Relaxed surfaces of GeSiSb4B2O13 (P1)

Miller indices refer to the conventional cell with roughly a = 10.2 Å, b = 10.2 Å, c = 4.8 Å, alpha = 90.3°, beta = 88.6°, gamma = 67.1°. A slab's termination, or an adsorbate's site, needn't be the most stable one. Unless it was free, the lattice is the bulk crystal's, which may come from another functional.

A (1-10) slab (8 B, 4 Ge, 52 O, 16 Sb and 4 Si atoms), relaxed in r2SCAN with the first 18 atoms held:
84
Lattice="9.5029 0 0 -0.079 16.7877 0 0 0 25.612" pbc="T T F"
O 0.236 6.511 11.015
O 4.987 6.511 11.015
O 0.954 9.321 11.111
O 5.706 9.321 11.111
Ge 4.405 8.155 11.244
Ge 9.156 8.155 11.244
O 3.664 8.33 12.806
O 8.416 8.33 12.806
Si 4.313 8.3 14.293
Si 9.065 8.3 14.293
O 0.741 9.422 14.372
O 5.492 9.422 14.372
O 0.158 6.812 14.606
O 4.909 6.812 14.606
Sb 0.008 14.363 14.883
Sb 4.76 14.363 14.883
O 2.904 13.714 14.95
O 7.655 13.714 14.95
O 4.433 0.53 8.827
O 7.336 0.257 8.896
O 0.709 0.707 8.927
Sb 9.454 5.611 9.301
O 2.859 2.679 9.42
Sb 4.832 5.48 9.365
Sb 1.891 9.646 9.435
Sb 6.659 9.568 9.428
O 9.073 15.144 9.417
Si 5.731 16.732 9.514
Si 8.783 16.757 9.517
B 2.203 3.872 9.636
O 7.624 4.973 9.646
O 5.562 15.107 9.569
O 2.93 5.029 9.652
Sb 2.616 0.816 9.774
O 0.849 3.93 9.796
O 8.064 8.278 9.864
O 3.341 8.414 9.865
O 1.025 12.644 9.887
O 2.919 11.218 10.023
B 2.39 12.477 10.042
O 7.823 11.005 10.097
O 5.871 12.321 10.093
B 6.992 3.903 10.243
O 3.181 13.586 10.232
O 5.619 3.906 10.254
B 7.21 12.179 10.398
O 7.709 2.875 10.775
Sb 5.005 13.865 10.941
Sb 0.117 14.047 10.919
O 7.852 13.207 11.042
O 8.735 0.318 11.133
O 5.845 0.532 11.054
Sb 7.337 1.402 11.984
Sb 1.862 1.543 14.932
O 8.116 0.371 15.221
B 2.206 12.569 15.239
B 6.958 12.57 15.246
O 3.299 0.217 15.295
O 2.787 11.34 15.276
O 7.539 11.342 15.28
O 3.222 8.569 15.478
O 7.978 8.577 15.478
O 0.849 12.688 15.472
O 5.602 12.692 15.486
O 2.948 3.016 15.601
O 0.944 4.269 15.667
B 2.315 4.211 15.816
O 5.662 4.301 15.913
B 7.028 4.239 16.038
Sb 1.787 9.797 15.963
Sb 6.541 9.797 15.964
O 7.657 3.024 16.114
O 7.731 5.404 16.12
O 2.97 5.349 16.193
Sb 6.704 1.328 16.271
Sb 0.111 5.934 16.335
Sb 4.81 6.012 16.383
Ge 9.118 0.07 16.697
O 1.052 1.063 16.652
O 4.648 15.15 16.694
O -0.018 15.166 16.692
Ge 3.835 16.682 16.916
O 7.848 0.67 17.762
O 3.994 0.809 18.263

A (1-10) slab (4 B, 2 Ge, 26 O, 8 Sb and 2 Si atoms), relaxed in r2SCAN with the first 16 atoms held:
42
Lattice="4.7514 0 0 -0.079 16.7877 0 0 0 24.05" pbc="T T F"
O 3.008 2.725 9.61
O 1.057 4.054 9.77
O 3.35 16.741 9.808
O 3.326 8.342 9.862
O 1.075 12.439 10.009
O 3.024 11.113 10.069
B 2.439 12.339 10.192
Sb 2.001 1.193 10.291
O 3.13 13.474 10.515
Sb 0.239 14.092 10.664
O 0.236 6.511 11.015
O 0.954 9.321 11.111
Ge 4.405 8.155 11.244
O 3.664 8.33 12.806
Si 4.313 8.3 14.293
O 0.741 9.422 14.372
O 3.775 16.515 7.135
Si 4.426 16.484 8.582
O 0.932 0.826 8.73
O 0.309 15.007 8.975
Sb 0.215 5.741 9.202
O 3.114 5.104 9.314
Sb 1.907 9.626 9.43
B 2.418 3.954 9.564
Sb -0.041 14.342 14.557
O 0.147 6.817 14.658
O 2.852 13.726 14.687
Sb 1.827 1.732 14.86
B 2.167 12.584 15.023
O 3.234 0.379 15.116
O 2.778 11.379 15.178
O 0.8 12.686 15.196
O 3.225 8.597 15.48
O 2.978 3.079 15.698
O 1.027 4.385 15.83
Sb 1.803 9.853 15.928
B 2.394 4.286 15.976
O 0.006 15.23 16.314
O 3.089 5.373 16.418
Sb 0.181 6.055 16.441
O 0.884 1.19 16.493
Ge 4.252 0.091 16.56

A (1-10) slab (4 B, 2 Ge, 26 O, 8 Sb and 2 Si atoms), relaxed in r2SCAN with the first 16 atoms held:
42
Lattice="4.7514 0 0 -0.079 16.7877 0 0 0 24.05" pbc="T T F"
O 3.008 2.725 9.61
O 1.057 4.054 9.77
O 3.35 16.741 9.808
O 3.326 8.342 9.862
O 1.075 12.439 10.009
O 3.024 11.113 10.069
B 2.439 12.339 10.192
Sb 2.001 1.193 10.291
O 3.13 13.474 10.515
Sb 0.239 14.092 10.664
O 0.236 6.511 11.015
O 0.954 9.321 11.111
Ge 4.405 8.155 11.244
O 3.664 8.33 12.806
Si 4.313 8.3 14.293
O 0.741 9.422 14.372
O 3.777 16.508 7.133
Si 4.426 16.483 8.583
O 0.93 0.827 8.73
O 0.309 15.006 8.973
Sb 0.215 5.742 9.202
O 3.114 5.104 9.314
Sb 1.907 9.626 9.431
B 2.418 3.954 9.564
Sb -0.061 14.329 14.579
O 0.152 6.818 14.655
O 2.829 13.728 14.734
Sb 1.887 1.753 14.799
O 3.324 0.422 15.027
B 2.148 12.583 15.065
O 2.763 11.379 15.206
O 0.782 12.683 15.246
O 3.224 8.594 15.479
O 3.025 3.098 15.659
O 1.07 4.396 15.818
Sb 1.796 9.84 15.938
B 2.436 4.294 15.967
O -0.008 15.249 16.322
O 0.98 1.172 16.441
O 3.13 5.369 16.441
Sb 0.218 6.06 16.439
Ge 4.297 0.137 16.504

A (010) slab (8 B, 4 Ge, 52 O, 16 Sb and 4 Si atoms), relaxed in r2SCAN with the first 46 atoms held:
84
Lattice="9.5029 0 0 -0.2085 10.311 0 0 0 32.73" pbc="T T F"
O 3.008 3.674 11.366
O 7.76 3.674 11.366
O 0.949 1.576 11.665
O 5.701 1.576 11.665
Si 4.522 0.595 12.215
Si 9.273 0.595 12.215
Sb 2.001 2.768 12.777
Sb 6.752 2.768 12.777
O 3.429 1.467 13.055
O 8.18 1.467 13.055
O 0.158 9.834 13.294
O 4.909 9.834 13.294
Sb 0.109 10.036 15.225
Sb 4.861 10.036 15.225
O 3.001 9.438 15.441
O 7.752 9.438 15.441
O 0.945 8.295 15.586
O 5.696 8.295 15.586
B 2.31 8.312 15.794
B 7.061 8.312 15.794
O 2.895 7.22 16.365
O 7.646 7.22 16.365
Sb 1.776 5.634 16.657
Sb 6.528 5.634 16.657
O 3.196 4.791 17.715
O 7.948 4.791 17.715
O 0.825 6.295 18.221
O 5.576 6.295 18.221
Sb 0.087 2.269 18.601
Sb 4.839 2.269 18.601
O 2.983 1.764 19.014
O 7.734 1.764 19.014
Ge 4.275 5.394 18.973
Ge 9.027 5.394 18.973
O 0.106 3.895 19.684
O 4.857 3.895 19.684
B 2.288 0.96 19.876
B 7.039 0.96 19.876
O 0.927 1.157 19.995
O 5.679 1.157 19.995
O 3.535 6.399 20.181
O 8.286 6.399 20.181
O 2.67 10.27 20.591
O 7.422 10.27 20.591
O 0.611 8.172 20.89
O 5.363 8.172 20.89
Sb 7.557 9.815 7.666
O 9.439 0.443 8.127
O 3.197 9.809 8.238
O 8.069 8.3 8.798
O 6.001 10.262 8.847
Sb 1.794 0.493 9.021
Sb 4.942 5.961 9.198
Sb 0.114 5.846 9.331
O 7.87 4.98 9.39
Ge 4.504 9.492 9.379
O 3.126 5.505 9.813
O 4.824 7.812 9.802
O 1.183 9.13 9.918
Ge 9.034 8.651 10.24
O 1.044 4.611 10.541
B 7.176 4.58 10.508
B 2.417 4.61 10.566
O 5.896 5.069 10.707
O 9.181 7.031 10.868
O 3.773 10.199 10.852
O 8.334 10.026 11.062
Si 4.207 7.178 21.437
Si 8.943 7.19 21.445
Sb 1.695 9.341 22.016
Sb 6.424 9.351 22.011
O 3.101 8.01 22.278
O 7.839 8.033 22.279
O 4.952 6.097 22.4
O 0.059 6.077 22.461
O 6.273 3.562 22.616
O 3.503 3.326 22.883
B 7.287 3.777 23.326
B 2.366 3.958 23.277
O 1.07 3.571 23.353
Sb 4.697 4.711 23.701
O 2.601 5.244 23.818
O 8.136 4.074 24.202
Sb 0.414 5.274 24.17

A (100) slab (8 B, 4 Ge, 52 O, 16 Sb and 4 Si atoms), relaxed in r2SCAN with the first 48 atoms held:
84
Lattice="9.5029 0 0 -0.1295 9.9449 0 0 0 33.4092" pbc="T T F"
O 3.103 6.374 11.548
O 7.855 6.374 11.548
O 1.033 8.441 11.712
O 5.785 8.441 11.712
Ge 4.484 9.475 12.268
Ge 9.235 9.475 12.268
Sb 1.985 7.237 12.91
Sb 6.736 7.237 12.91
O 3.405 8.534 13.296
O 8.156 8.534 13.296
O 0.444 0.75 13.392
O 5.195 0.75 13.392
Sb 0.425 0.353 15.305
Sb 5.177 0.353 15.305
O 3.321 0.924 15.619
O 8.072 0.924 15.619
O 1.265 2.061 15.816
O 6.017 2.061 15.816
B 2.626 2.024 16.043
B 7.377 2.024 16.043
O 3.217 3.061 16.705
O 7.968 3.061 16.705
Sb 2.209 4.709 17.018
Sb 6.961 4.709 17.018
O 3.637 5.452 18.121
O 8.388 5.452 18.121
O 1.158 4.123 18.539
O 5.909 4.123 18.539
Sb 0.526 8.117 18.926
Sb 5.278 8.117 18.926
Si -0.021 4.999 19.244
Si 4.731 4.999 19.244
O 3.418 8.54 19.4
O 8.169 8.54 19.4
O 0.575 6.401 19.834
O 5.326 6.401 19.834
B 2.727 9.289 20.313
B 7.478 9.289 20.313
O 4.081 4.128 20.449
O 8.833 4.128 20.449
O 1.362 9.102 20.406
O 6.113 9.102 20.406
O 3.441 0.281 21.113
O 8.193 0.281 21.113
O 1.371 2.348 21.277
O 6.123 2.348 21.277
Ge 0.07 3.382 21.832
Ge 4.822 3.382 21.832
Sb 7.691 0.321 7.728
O 9.228 9.291 8.188
O 3.411 0.449 8.302
O 8.304 1.838 8.801
O 6.055 0.07 8.877
Sb 1.636 9.385 9.023
Sb 5.05 4.247 9.211
Si 4.642 0.765 9.34
Sb 0.226 4.414 9.288
O 7.967 5.228 9.465
O 4.907 2.355 9.627
O 1.247 1.117 9.839
O 3.237 4.664 9.855
Si 9.225 1.612 10.14
B 2.528 5.525 10.645
B 7.282 5.53 10.62
O 1.157 5.581 10.558
O 4.013 0.137 10.749
O 9.361 3.115 10.728
O 6.007 5.017 10.786
O 8.531 0.447 11.044
Sb 2.347 1.158 22.489
Sb 7.086 1.162 22.485
O 5.669 4.624 22.735
O 0.659 4.724 22.796
O 3.736 2.498 22.869
O 8.499 2.474 22.867
O 6.966 7.164 23.007
O 4.181 7.388 23.23
B 3.04 6.75 23.605
B 7.968 6.957 23.737
O 1.752 7.155 23.716
Sb 5.361 5.983 24.049
O 3.266 5.444 24.099
Sb 1.08 5.449 24.523
O 8.818 6.678 24.62
